Relaxed point defects in LaNb3O9 (C2/m)

Each is one defect in a periodic cell, named by the atoms that it adds and removes. Nearby atoms may have rearranged, and its site needn't be the most stable one. Unless it was free, the lattice is the bulk crystal's, which may come from another functional.

One O vacancy (La6Nb18O53, charge +2), loosely relaxed in r2SCAN:
77
Lattice="-5.5969 0 7.9784 -8.3478 8.3061 0.0385 -8.3478 -8.3061 0.0385" pbc="T T T"
O -3.007 -2.896 0.034
O -2.995 2.903 0.038
La -11.206 -2.932 0.052
La -5.565 -2.76 0.055
La -5.567 2.762 0.056
O -9.828 -1.358 1.646
O -12.448 -1.328 1.59
O -12.451 1.319 1.593
O -9.825 1.359 1.649
O -9.779 -6.978 1.757
O -6.866 -1.42 1.822
O -4.165 -1.39 1.824
O -6.863 1.422 1.807
O -4.164 1.384 1.811
O -9.776 6.968 1.76
O -9.777 -4.081 1.94
O -15.192 -1.331 1.894
O -15.196 1.327 1.899
O -9.782 4.081 1.936
O -6.878 -4.068 2.042
Nb -8.398 -2.661 1.984
Nb -16.649 -0.004 1.995
Nb -8.4 2.69 1.974
O -6.874 4.072 2.046
O -12.471 -4.105 2.053
O -12.469 4.096 2.069
Nb -11.014 -5.561 2.166
Nb -13.978 -2.839 2.206
Nb -11.141 0.006 2.248
Nb -5.588 0.012 2.168
Nb -13.989 2.847 2.194
Nb -11.032 5.568 2.175
O -8.387 -2.559 3.942
O -8.383 2.548 3.938
O -16.827 0.007 3.998
O -5.587 0.005 4.047
O -10.985 -5.764 4.057
O -13.909 -2.509 4.081
O -11.139 0.015 4.066
O -13.919 2.501 4.075
O -10.965 5.758 4.062
Nb -8.414 -2.743 5.813
Nb -16.747 -0.003 5.82
Nb -8.415 2.733 5.803
Nb -11.295 -5.502 5.947
O -9.715 -4.195 6.036
O -12.499 -4.086 5.972
Nb -14.065 -2.75 6.001
Nb -5.676 -0.002 5.97
Nb -14.065 2.736 5.986
O -12.496 4.074 5.967
O -9.711 4.189 6.041
Nb -11.299 5.494 5.953
O -15.385 -4.119 6.102
Nb -11.323 -0.004 6.056
O -15.384 4.108 6.1
O -12.467 -6.985 6.193
O -12.486 -1.465 6.22
O -9.756 -1.386 6.201
O -7.036 -1.355 6.24
O -7.045 1.341 6.244
O -9.765 1.391 6.221
O -12.492 1.454 6.238
O -12.467 6.979 6.187
O -15.428 -1.38 6.375
O -15.428 1.373 6.377
O -18.036 -1.305 6.544
O -18.038 1.306 6.531
O -11.035 -5.306 8.002
O -13.83 -2.898 8.002
O -22.183 -0.004 8.048
La -19.592 -0.006 8.033
O -10.986 -0.017 7.999
La -8.428 -0.005 7.987
La -16.803 2.934 8.029
O -13.834 2.899 8
O -11.039 5.301 7.995

One La vacancy (La5Nb18O54, charge -3), loosely relaxed in r2SCAN:
77
Lattice="-5.5969 0 7.9784 -8.3478 8.3061 0.0385 -8.3478 -8.3061 0.0385" pbc="T T T"
O -2.973 -2.478 0.027
La -2.785 -0.017 0.034
O -0.059 -0.042 0.011
O -11.336 -5.332 0.068
O -11.115 0.16 0.057
O -13.878 2.744 0.066
O -6.824 1.485 1.702
O -12.493 4.169 1.691
O -6.941 4.165 1.735
O -9.832 -6.984 1.816
O -4.142 1.33 1.78
O -9.821 -4.082 1.919
O -6.787 -4.025 1.857
O -12.427 -1.49 1.868
O -9.784 -1.457 1.881
O -6.983 -1.342 1.85
O -9.828 4.086 1.859
O -9.841 6.994 1.949
Nb -8.261 -2.799 1.998
O -15.299 -1.381 1.98
Nb -10.988 0.008 2.034
O -12.445 1.483 1.951
Nb -8.257 2.812 1.957
O -12.621 -4.276 2.084
Nb -13.883 -2.681 2.107
O -4.263 -1.439 2.077
Nb -16.63 0.002 2.075
O -9.732 1.403 2.08
Nb -13.904 2.684 2.132
Nb -11.055 -5.52 2.21
Nb -5.585 0.003 2.184
O -15.365 1.461 2.158
Nb -11.063 5.533 2.16
O -8.225 2.733 3.943
O -8.329 -2.891 3.97
O -13.963 -2.741 4.043
O -16.834 -0.078 4.03
O -11.299 0.023 4.004
O -5.744 0.116 4.04
O -11.01 -5.547 4.09
O -13.8 2.924 4.058
O -11.149 5.435 4.066
Nb -8.314 2.798 5.823
Nb -8.347 -2.805 5.854
O -9.825 -1.438 5.935
Nb -16.876 -0.013 5.927
Nb -11.181 0.006 5.881
O -15.315 1.33 5.948
O -12.655 -6.854 5.991
Nb -13.975 -2.663 5.961
Nb -13.987 2.667 5.963
O -9.798 4.062 6.006
Nb -11.301 5.527 5.998
O -12.551 6.948 6.028
Nb -11.318 -5.559 6.057
O -15.367 -4.112 6.149
O -12.415 -3.988 6.13
O -7.075 -1.34 6.083
Nb -5.612 -0.014 6.052
O -18.058 -1.49 6.227
O -15.419 -1.433 6.239
O -12.571 -1.342 6.211
O -9.745 1.355 6.232
O -18.019 1.503 6.153
O -15.422 4.061 6.237
O -7.118 1.31 6.261
O -12.436 1.489 6.281
O -12.539 4.12 6.322
O -9.737 -4.129 6.359
O -19.205 -2.996 8.035
La -16.7 -2.828 8.004
O -13.969 -2.844 8.009
La -11.093 -2.712 7.999
O -10.891 -0.217 7.989
La -16.748 2.72 8.028
O -14.177 2.65 8.013
La -11.041 2.795 7.996

One Nb vacancy (La6Nb17O54, charge -5), loosely relaxed in r2SCAN:
77
Lattice="-5.5969 0 7.9784 -8.3478 8.3061 0.0385 -8.3478 -8.3061 0.0385" pbc="T T T"
La -2.826 0.001 0.037
O -8.468 2.653 0.05
O -5.94 -5.455 0.078
O -11.35 -5.308 0.069
O -8.296 -2.895 0.101
O -5.371 5.276 0.096
O -11.183 -0.024 0.21
O -12.405 4.059 1.558
O -9.794 -6.96 1.745
O -12.671 1.327 1.724
O -6.775 1.512 1.735
O -9.836 6.988 1.72
O -12.463 -1.5 1.827
O -7.039 -1.242 1.839
O -4.104 1.31 1.803
O -9.706 4.164 1.832
O -9.833 -4.002 1.91
O -15.172 -1.267 1.903
Nb -8.278 2.704 1.94
O -7.016 4.177 1.945
Nb -8.245 -2.755 2.018
Nb -14.003 2.708 2.04
Nb -11.051 5.434 1.991
Nb -11.012 -5.486 2.102
O -6.665 -3.845 2.091
Nb -13.948 -2.784 2.131
O -4.289 -1.486 2.105
O -9.73 -1.372 2.141
Nb -11.035 -0.027 2.12
O -9.912 1.531 2.052
O -12.647 -4.325 2.159
Nb -5.535 -0.032 2.198
Nb -16.726 -0.051 2.332
O -15.403 1.485 2.287
O -11.141 5.445 3.927
O -10.865 -5.556 4.02
O -8.351 -2.94 4.025
O -16.929 -0.232 4.049
O -11.525 0.12 4.044
O -5.767 0.117 4.037
O -8.275 2.584 3.973
O -13.608 2.934 3.99
O -13.93 -2.63 4.052
O -12.652 -6.843 5.841
Nb -13.912 2.689 5.84
Nb -8.269 2.779 5.83
Nb -11.201 5.504 5.823
Nb -11.297 -5.55 5.898
Nb -8.323 -2.858 5.886
O -9.817 -1.406 5.856
Nb -11.189 -0.015 5.901
O -15.341 1.562 5.924
Nb -13.99 -2.634 5.954
O -9.706 4.139 5.997
O -12.526 6.946 6.012
O -15.26 -4.207 6.118
O -12.319 -3.913 6.078
Nb -5.634 -0.039 6.071
O -7.078 -1.329 6.184
O -9.776 1.397 6.246
O -15.396 -1.54 6.304
O -12.557 -1.326 6.305
O -7.136 1.286 6.335
O -12.435 1.485 6.324
O -12.449 4.122 6.336
O -15.286 4.183 6.274
O -9.675 -4.21 6.39
O -18.276 -1.508 6.45
O -18.358 1.463 6.552
La -16.595 2.395 7.772
La -16.721 -2.626 7.872
La -19.434 -0.087 7.939
La -11.154 -2.784 7.967
O -8.685 -2.414 7.959
O -10.868 -0.214 8.002
O -21.976 0.111 7.986
La -11.082 2.812 7.963

One interstitial O atom (La6Nb18O55, charge -2), loosely relaxed in r2SCAN:
79
Lattice="-5.5969 0 7.9784 -8.3478 8.3061 0.0385 -8.3478 -8.3061 0.0385" pbc="T T T"
O -11.305 -5.292 0.095
La -11.148 -2.763 0.068
O -8.446 -2.733 0.079
La -13.897 0.021 0.093
La -11.179 2.641 0.063
O -6.824 -4.019 1.744
O -12.552 -1.378 1.66
O -9.761 1.412 1.747
O -9.762 4.077 1.737
O -12.49 4.174 1.724
O -9.781 -7.02 1.809
O -15.194 -1.329 1.836
O -6.813 1.438 1.78
O -4.142 1.414 1.755
O -6.905 -1.341 1.9
O -6.876 4.107 1.887
O -9.743 6.956 1.861
O -9.661 -4.161 1.97
O -12.431 -4.074 2.048
Nb -8.348 -2.603 1.999
O -9.919 -1.483 1.953
O -4.144 -1.375 1.997
O -15.235 1.354 1.956
O -12.419 1.492 2.047
Nb -8.33 2.616 1.968
Nb -10.938 -5.521 2.072
Nb -16.627 -0.063 2.142
Nb -13.998 2.844 2.133
Nb -10.989 5.484 2.079
Nb -13.918 -2.858 2.171
Nb -5.475 0.014 2.175
Nb -11.194 0.02 2.465
O -8.282 2.742 3.924
O -11.183 -5.501 4.014
O -8.261 -2.891 3.978
O -12.28 -0.377 4.036
O -16.689 -0.077 4.032
O -5.566 0.104 4.048
O -10.023 0.38 4.014
O -13.985 2.882 4.036
O -11.059 5.524 3.986
O -13.96 -2.743 4.085
Nb -11.107 -0.014 5.599
Nb -8.3 -2.85 5.848
Nb -8.333 2.833 5.804
Nb -11.242 -5.535 5.903
Nb -11.281 5.52 5.917
Nb -13.899 -2.697 5.999
O -9.817 -1.472 5.982
Nb -16.73 -0.026 5.996
Nb -5.654 0.028 6.034
O -18.052 1.442 6.012
Nb -13.92 2.656 5.98
O -12.548 4.145 6.042
O -9.753 4.137 5.997
O -12.474 -6.965 6.116
O -7.032 -1.362 6.094
O -15.301 1.342 6.149
O -12.355 1.492 6.084
O -15.347 -4.14 6.177
O -15.437 -1.477 6.233
O -7.072 1.332 6.235
O -12.451 7 6.167
O -12.479 -4.091 6.298
O -9.772 -4.147 6.317
O -18.126 -1.389 6.3
O -12.5 -1.436 6.276
O -9.712 1.417 6.338
O -15.43 4.024 6.281
La -11.119 2.705 7.947
O -10.968 5.295 7.949
La -11.094 -2.607 7.96
O -8.561 -2.511 7.98
O -10.898 -0.147 7.966
O -22.205 0.003 8.038
La -8.435 -0.036 7.956
O -16.932 0.177 8.003
O -19.285 2.493 8.038
O -13.782 2.77 7.952

One interstitial O atom (La6Nb18O55, charge -1, atomic moments summing to 0.9 μB), loosely relaxed in r2SCAN:
79
Lattice="-5.5969 0 7.9784 -8.3478 8.3061 0.0385 -8.3478 -8.3061 0.0385" pbc="T T T"
O -11.256 -5.292 0.093
La -11.141 -2.78 0.052
O -8.506 -2.813 0.073
La -13.891 0.037 0.067
O -12.538 -1.379 1.637
O -6.824 -4.018 1.73
O -9.74 1.381 1.698
O -4.14 1.398 1.733
O -9.78 4.053 1.746
O -9.779 -7.019 1.83
O -15.176 -1.316 1.828
O -6.9 -1.344 1.838
O -6.8 1.439 1.772
O -12.491 4.158 1.751
O -9.856 -1.436 1.921
O -15.261 1.364 1.926
Nb -8.318 2.624 1.943
O -9.744 6.945 1.88
O -12.466 -4.101 2.014
O -9.696 -4.127 2.032
Nb -8.32 -2.621 2.002
O -4.147 -1.391 1.99
O -6.893 4.121 1.968
Nb -10.933 -5.522 2.069
Nb -16.626 -0.082 2.12
O -12.482 1.436 2.062
Nb -14.014 2.823 2.125
Nb -10.996 5.468 2.106
Nb -13.918 -2.851 2.191
Nb -5.47 0.01 2.172
Nb -11.172 0.02 2.282
O -8.343 2.667 3.921
O -11.224 -5.52 4.012
O -8.221 -2.869 3.969
O -11.93 -0.65 4.023
O -16.657 -0.068 4.033
O -5.576 0.08 4.038
O -10.355 0.643 4.029
O -14.011 2.849 4.037
O -11.035 5.525 4.001
O -13.904 -2.656 4.092
Nb -8.274 -2.824 5.847
Nb -11.118 -0.017 5.782
Nb -8.338 2.827 5.789
Nb -11.242 -5.509 5.891
Nb -11.284 5.528 5.931
Nb -13.912 -2.688 6.023
O -9.776 -1.442 5.951
Nb -16.734 -0.016 5.962
Nb -5.641 0.056 6.022
O -18.09 1.411 6.027
Nb -13.935 2.677 5.969
O -12.539 4.133 6.01
O -9.766 4.116 6.036
O -12.499 -6.937 6.144
O -15.361 -4.125 6.078
O -7.016 -1.358 6.094
O -12.407 1.453 6.117
O -7.077 1.333 6.222
O -15.333 1.372 6.196
O -12.44 7.018 6.168
O -9.756 -4.152 6.281
O -12.461 -4.056 6.287
O -15.429 -1.45 6.256
O -18.102 -1.402 6.31
O -15.416 4.036 6.297
O -12.529 -1.392 6.35
O -9.71 1.397 6.378
La -11.068 -2.65 7.98
O -8.561 -2.533 7.978
O -10.881 -0.177 7.952
O -22.247 -0.012 8.041
La -8.389 -0.048 7.975
O -16.946 0.189 8.026
O -19.281 2.53 8.039
La -16.783 2.668 8.019
La -11.101 2.748 7.961
O -13.747 2.819 7.962
O -11.007 5.299 7.955

One interstitial La atom (La7Nb18O54, charge +3), loosely relaxed in r2SCAN:
79
Lattice="-5.5969 0 7.9784 -8.3478 8.3061 0.0385 -8.3478 -8.3061 0.0385" pbc="T T T"
O -8.302 -2.695 0.041
La -5.548 -2.726 0.031
O -3.022 -2.55 0.04
La -8.417 -0.001 0.041
La -2.84 -0.018 0.025
O -8.61 2.585 0.045
La -5.501 2.798 0.04
O -13.718 -2.961 0.069
O -10.976 0.195 0.053
O -6.929 1.398 1.631
O -12.536 -1.359 1.684
O -12.478 4.121 1.736
O -9.847 -6.983 1.77
O -9.756 -4.17 1.824
O -9.801 -1.456 1.811
O -15.25 -1.314 1.848
O -7.016 -1.303 1.789
O -12.476 1.402 1.823
O -4.206 1.396 1.85
O -6.889 4.062 1.814
O -9.77 6.982 1.824
O -6.791 -4.053 1.862
O -9.808 4.045 1.877
O -12.481 -4.127 2.034
Nb -8.342 -2.904 2.002
O -4.242 -1.411 2.035
O -15.203 1.364 2.032
Nb -14.025 -2.719 2.061
Nb -11.107 -0.03 2.141
Nb -16.696 0.158 2.054
O -9.646 1.271 2.067
Nb -8.322 2.781 2.144
Nb -10.984 5.574 2.06
Nb -11.149 -5.511 2.228
Nb -5.578 -0.037 2.219
Nb -13.848 2.804 2.221
O -8.325 -2.793 3.958
O -13.948 -2.702 4.012
O -16.795 -0.126 3.985
O -11.377 -0.011 4.023
O -8.226 2.747 4.021
O -11.171 5.535 3.996
O -10.951 -5.545 4.075
O -5.755 0.087 4.07
O -13.79 2.823 4.089
Nb -8.454 -2.773 5.818
Nb -16.756 0.02 5.847
Nb -13.975 -2.77 5.886
Nb -11.211 0.052 5.905
Nb -11.153 5.476 5.868
O -12.533 -6.968 6.034
Nb -11.328 -5.551 6.002
O -9.843 -1.41 5.991
Nb -5.622 -0.159 6.004
O -15.271 1.312 6.002
Nb -8.25 2.721 5.96
Nb -13.994 2.869 6.026
O -9.697 4.201 6.032
O -12.431 -3.985 6.136
O -9.803 1.41 6.144
O -15.33 -4.117 6.22
O -7.069 -1.387 6.21
O -18.08 1.384 6.22
O -15.432 4.101 6.215
O -12.473 4.082 6.241
O -12.444 6.97 6.177
O -9.739 -4.156 6.305
O -15.384 -1.421 6.294
O -12.632 -1.297 6.274
O -7.075 1.276 6.283
O -18.109 -1.368 6.38
O -12.535 1.409 6.42
La -16.762 -2.842 8.013
O -10.937 -0.15 7.994
O -22.137 0.055 8.046
La -19.553 0.053 8.028
O -19.459 2.646 8.012
La -16.761 2.747 8.011
O -8.621 2.872 7.975

One interstitial Nb atom (La6Nb19O54, charge +5), loosely relaxed in r2SCAN:
79
Lattice="-5.5969 0 7.9784 -8.3478 8.3061 0.0385 -8.3478 -8.3061 0.0385" pbc="T T T"
O -2.997 -2.694 0.025
La -2.704 -0.116 0.017
O -8.786 2.496 0.047
O -2.925 2.696 0.021
La -11.137 -2.856 0.055
O -13.85 -2.68 0.063
O -10.816 0.447 0.051
Nb -8.818 0.466 0.069
La -5.466 2.714 0.074
O -7.094 1.268 1.43
O -6.967 -1.327 1.513
O -9.614 -1.213 1.452
O -12.369 -1.405 1.726
O -9.8 -7.012 1.848
O -12.502 -4.126 1.826
O -12.467 1.371 1.777
O -6.84 4.02 1.794
O -15.141 -1.305 1.943
O -15.246 1.341 1.924
O -12.473 4.11 1.878
O -9.793 4.062 1.921
O -9.806 6.94 1.874
O -9.867 -3.993 1.955
Nb -8.328 -2.699 1.957
O -4.258 -1.411 2.021
Nb -16.668 -0.079 2.038
O -9.537 1.204 1.987
O -4.316 1.481 1.967
Nb -10.986 -5.552 2.15
O -6.803 -3.993 2.052
Nb -5.601 0.036 2.135
Nb -14.032 2.796 2.106
Nb -13.919 -2.813 2.191
Nb -11.181 0.045 2.228
Nb -8.352 2.861 2.161
Nb -11.129 5.545 2.213
O -8.39 -2.604 3.898
O -11.044 -5.626 4.031
O -16.7 -0.093 4.017
O -5.869 0.058 3.993
O -13.723 2.62 4.038
O -8.221 2.719 4.003
O -13.937 -2.66 4.067
O -11.305 0.025 4.077
O -11.032 5.511 4.099
Nb -8.446 -2.739 5.771
Nb -11.326 -5.541 5.91
Nb -5.619 -0.123 5.906
Nb -16.774 0.022 5.853
Nb -8.319 2.685 5.947
Nb -13.998 2.828 5.86
O -12.474 -4.054 6.009
Nb -13.999 -2.781 6.028
O -9.773 -1.359 6.029
Nb -11.269 0.01 6.025
O -9.946 1.552 6.03
O -15.417 4.043 6.043
Nb -11.222 5.426 6.017
O -12.427 6.997 6.041
O -12.522 -6.988 6.15
O -15.518 -3.977 6.077
O -15.151 1.216 6.123
O -9.757 -4.153 6.163
O -7.012 -1.422 6.183
O -7.087 1.272 6.212
O -18.066 1.38 6.256
O -12.469 3.958 6.302
O -9.755 4.177 6.271
O -17.963 -1.38 6.407
O -12.485 -1.444 6.356
O -15.133 -1.211 6.625
O -12.738 1.201 6.653
O -13.877 -3.119 8
La -11.128 -2.769 7.995
O -22.205 -0.065 8.043
La -19.619 -0.046 8.01
O -10.733 -0.022 7.979
O -19.436 2.825 8.04
La -16.83 2.948 8.001

O in place of one La atom (La5Nb18O55, charge -1), loosely relaxed in r2SCAN:
78
Lattice="-5.5969 0 7.9784 -8.3478 8.3061 0.0385 -8.3478 -8.3061 0.0385" pbc="T T T"
La -5.596 -2.719 0.033
La -5.526 2.874 0.032
O -11.337 -5.3 0.073
O -2.761 -2.691 0.062
O -11.71 0.353 0.071
O -13.167 0.554 0.066
O -13.396 2.005 0.063
La -11.011 2.864 0.066
O -4.158 1.301 1.644
O -12.635 4.062 1.589
O -9.816 -1.411 1.665
O -9.775 1.379 1.748
O -9.857 -4.064 1.843
O -6.898 -4.137 1.78
O -15.264 -1.415 1.779
O -4.245 -1.415 1.818
O -6.865 1.478 1.791
O -9.82 -6.989 1.907
Nb -16.492 -0.015 1.94
O -15.323 1.453 1.874
O -6.987 4.17 1.872
Nb -11.032 -5.56 2.044
O -12.688 -4.274 2.005
Nb -8.275 -2.835 2.005
O -12.394 -1.452 2.019
O -9.903 4.016 2.015
Nb -13.823 -2.691 2.149
O -6.934 -1.413 2.059
Nb -8.289 2.848 2.063
Nb -11.05 5.602 2.143
O -9.817 6.978 2.113
Nb -5.627 0.036 2.183
Nb -10.945 0.005 2.309
Nb -13.829 2.65 2.27
O -12.439 1.39 2.49
O -16.442 -0.115 3.932
O -11.293 -5.416 3.987
O -8.591 -2.878 3.966
O -5.562 0.168 4.044
O -8.357 2.59 3.985
O -11.378 5.465 4.042
O -14.065 -2.761 4.059
O -10.659 -0.07 4.14
O -14.081 2.962 4.09
Nb -16.662 0.062 5.747
O -18.034 1.435 5.667
Nb -11.164 -5.575 5.833
Nb -8.361 -2.7 5.834
O -12.532 -1.435 5.936
O -7.102 -1.343 5.914
Nb -8.399 2.737 5.868
Nb -13.992 -2.81 5.984
Nb -11.308 0.015 6.017
Nb -5.515 0.084 6.03
O -12.51 1.479 6.041
Nb -13.953 2.895 6.042
O -9.868 4.054 5.993
Nb -11.184 5.671 5.95
O -18.019 -1.454 6.096
O -12.598 6.945 6.135
O -12.598 -6.846 6.206
O -15.44 -4.126 6.191
O -7.135 1.301 6.227
O -15.55 4.034 6.158
O -12.55 4.154 6.24
O -12.496 -4.13 6.272
O -9.816 -1.473 6.299
O -15.417 -1.439 6.343
O -15.359 1.362 6.258
O -9.777 1.355 6.421
O -9.88 -4.214 6.487
O -19.228 -2.933 8.019
La -16.732 -2.746 7.991
O -13.833 -2.713 8.006
O -11.231 -0.167 7.972
La -8.381 -0.076 7.985
O -5.887 -0.141 7.962
O -14.008 2.832 8.016

O in place of one La atom (La5Nb18O55, charge -3), loosely relaxed in r2SCAN:
78
Lattice="-5.5969 0 7.9784 -8.3478 8.3061 0.0385 -8.3478 -8.3061 0.0385" pbc="T T T"
La -2.786 -0.036 0.032
La -5.483 2.803 0.043
O -3.02 2.864 0.046
La -11.136 -2.894 0.061
O -13.585 -2.82 0.076
O -11.808 -0.415 0.204
O -6.888 1.458 1.663
O -6.942 4.081 1.659
O -12.573 4.222 1.705
O -9.823 -7.009 1.811
O -9.837 -1.481 1.791
O -4.173 1.319 1.821
O -9.844 -4.115 1.876
O -6.867 -4.114 1.923
O -6.972 -1.421 1.865
O -12.334 1.555 1.874
O -9.892 4.061 1.898
O -12.609 -4.267 2.029
Nb -8.312 -2.885 2.029
O -15.333 -1.473 1.968
O -4.25 -1.408 2.004
Nb -16.546 -0.059 1.954
Nb -8.37 2.833 2.013
O -9.853 6.973 1.973
Nb -10.997 -0.004 2.076
Nb -5.702 0.013 2.095
O -15.258 1.372 2.106
Nb -11.057 -5.63 2.204
Nb -13.863 -2.761 2.233
Nb -13.859 2.683 2.197
Nb -11.135 5.593 2.242
O -12.492 -1.514 2.316
O -9.605 1.315 2.279
O -8.415 -2.777 3.957
O -16.842 -0.002 3.955
O -11.239 0.09 4.013
O -5.781 0.089 4
O -8.156 2.884 3.973
O -11.02 -5.584 4.077
O -14.191 -2.934 4.109
O -13.708 2.918 4.06
O -11.276 5.348 4.089
O -15.259 1.292 5.728
Nb -16.903 -0.02 5.791
Nb -8.348 -2.777 5.866
O -18.112 -1.511 5.91
Nb -11.185 0.015 5.885
Nb -5.631 0.032 5.943
Nb -8.338 2.814 5.855
O -12.643 -6.887 6
Nb -14.03 -2.641 6.01
O -9.894 -1.46 6.006
Nb -14.009 2.626 6.019
O -12.65 6.918 6.038
Nb -11.324 -5.534 6.061
O -12.455 -4.008 6.08
O -12.624 -1.332 6.106
O -7.148 -1.286 6.079
O -9.839 4.042 6.078
O -15.445 4.071 6.125
Nb -11.336 5.558 6.07
O -9.731 1.322 6.206
O -7.112 1.329 6.242
O -18.005 1.481 6.198
O -15.42 -4.113 6.308
O -9.777 -4.126 6.266
O -15.491 -1.437 6.291
O -12.441 1.475 6.33
O -12.543 4.104 6.394
O -11.136 -5.488 7.989
O -13.881 -2.833 8.004
La -11.15 -2.729 7.991
O -8.552 -2.588 7.976
O -10.951 -0.201 7.997
O -5.709 -0.059 7.96
O -16.249 0.472 7.963
O -14.319 2.613 7.995
La -16.822 2.915 8.009

O in place of one La atom (La5Nb18O55, charge -5), loosely relaxed in r2SCAN:
78
Lattice="-5.5969 0 7.9784 -8.3478 8.3061 0.0385 -8.3478 -8.3061 0.0385" pbc="T T T"
La -2.766 0.027 0.047
O -8.365 2.793 0.038
O -8.379 -8.275 0.107
La -11.143 -2.963 0.101
O -14.679 1.722 0.091
O -5.518 5.368 0.072
O -6.905 -4.159 1.589
O -6.86 -1.479 1.663
Nb -13.958 2.563 1.737
O -12.51 -1.444 1.838
O -4.158 -1.327 1.773
O -6.925 1.31 1.827
O -12.382 1.502 1.775
O -9.886 6.981 1.794
O -9.878 -6.986 1.916
O -12.431 -4.155 1.86
Nb -8.287 -2.893 1.946
O -6.765 3.969 1.922
O -9.785 4.067 1.919
O -9.771 -4.173 1.969
Nb -11.082 -0.116 2.03
O -9.757 1.401 2.006
Nb -8.294 2.66 1.971
Nb -14.03 -2.732 2.067
O -9.78 -1.463 2.119
O -4.278 1.41 2.075
Nb -11.089 5.433 2.117
O -15.42 -1.484 2.217
Nb -5.608 -0.087 2.249
Nb -16.73 0.025 2.197
O -12.613 4.285 2.183
Nb -11.157 -5.575 2.381
O -15.39 1.322 2.425
O -8.106 -2.704 3.901
O -13.902 2.766 3.898
O -11.362 -0.01 3.995
O -8.267 2.858 3.963
O -13.737 -2.946 4.053
O -5.79 -0.271 4.057
O -17.109 -0.086 4.113
O -10.946 5.653 4.076
O -11.14 -5.566 4.198
O -12.715 -6.93 5.696
Nb -13.911 2.81 5.715
O -9.768 -4.082 5.833
Nb -8.377 -2.811 5.785
Nb -8.357 2.693 5.831
Nb -13.905 -2.892 5.935
O -15.243 -1.359 5.856
Nb -11.279 -0.002 5.884
O -9.846 1.429 5.9
Nb -16.631 -0.083 5.957
O -15.384 1.465 6.043
Nb -11.149 5.585 5.953
O -9.763 -1.355 6.138
Nb -5.549 -0.06 6.145
O -12.402 4.039 6.059
O -15.315 4.136 6.123
O -12.537 6.874 6.112
O -15.425 -4.085 6.182
O -7.088 1.316 6.153
O -12.573 1.401 6.194
Nb -11.264 -5.772 6.327
O -12.484 -1.474 6.274
O -7.116 -1.298 6.252
O -18.033 1.439 6.328
O -9.745 4.117 6.268
O -12.483 -4.126 6.426
O -17.96 -1.528 6.385
O -10.879 0.169 7.939
La -16.496 2.709 7.929
O -8.55 -2.91 7.978
La -11.031 -2.658 7.967
O -14.274 -2.648 8.008
O -16.523 -0.048 8.027
O -8.625 2.591 7.989
La -11.111 2.706 7.991
O -18.749 3.402 8.022

O in place of one La atom (La5Nb18O55, charge -4, atomic moments summing to 0.9 μB), loosely relaxed in r2SCAN:
78
Lattice="-5.5969 0 7.9784 -8.3478 8.3061 0.0385 -8.3478 -8.3061 0.0385" pbc="T T T"
La -2.789 0.04 0.04
O -3.005 2.566 0.014
O -8.278 -8.197 0.093
La -11.129 -2.911 0.076
O -14.654 1.84 0.108
O -5.535 5.402 0.059
O -6.904 -4.161 1.635
O -6.844 -1.488 1.67
O -9.848 6.968 1.731
O -12.444 -4.166 1.799
O -12.489 -1.457 1.847
O -4.143 -1.331 1.763
O -6.93 1.31 1.839
O -12.414 1.492 1.824
O -9.866 -6.991 1.905
O -9.78 -4.154 1.943
Nb -8.288 -2.879 1.943
Nb -13.953 2.589 1.911
O -6.777 3.977 1.913
O -9.788 4.068 1.913
Nb -14.026 -2.721 2.04
O -9.778 1.416 1.986
Nb -8.29 2.667 1.981
O -9.763 -1.443 2.096
Nb -11.077 -0.108 2.053
O -4.266 1.401 2.074
Nb -11.084 5.437 2.11
O -15.409 -1.47 2.204
Nb -5.605 -0.087 2.247
Nb -16.733 0.011 2.203
O -12.613 4.27 2.193
Nb -11.149 -5.565 2.302
O -15.367 1.32 2.449
O -8.124 -2.687 3.918
O -13.739 -2.95 4.036
O -11.338 -0.019 4.007
O -13.905 2.799 3.958
O -8.284 2.859 3.964
O -11.136 -5.509 4.143
O -5.801 -0.275 4.056
O -17.098 -0.096 4.105
O -10.929 5.653 4.06
O -12.667 -6.959 5.668
O -9.786 -4.085 5.848
Nb -8.39 -2.812 5.789
Nb -8.35 2.694 5.833
Nb -13.912 2.826 5.797
Nb -13.903 -2.895 5.909
O -15.258 -1.376 5.887
Nb -11.281 -0.003 5.903
O -9.844 1.429 5.922
Nb -11.14 5.592 5.943
Nb -16.626 -0.074 5.965
Nb -5.561 -0.083 6.138
O -7.084 1.299 6.129
O -15.394 1.465 6.059
O -12.39 4.032 6.08
O -15.338 4.13 6.149
O -12.55 6.856 6.079
Nb -11.264 -5.758 6.159
O -15.416 -4.095 6.185
O -9.746 -1.356 6.174
O -12.582 1.386 6.201
O -12.471 -1.494 6.265
O -7.089 -1.331 6.32
O -18.056 1.442 6.287
O -9.734 4.121 6.288
O -12.488 -4.145 6.393
O -17.972 -1.516 6.368
O -10.889 0.169 7.948
O -8.599 -2.986 7.988
O -14.235 -2.662 8.006
La -11.06 -2.696 7.972
O -16.57 -0.03 8.027
La -16.527 2.695 7.956
La -11.111 2.713 7.992
O -13.967 2.789 8.013
O -18.859 3.28 8.03
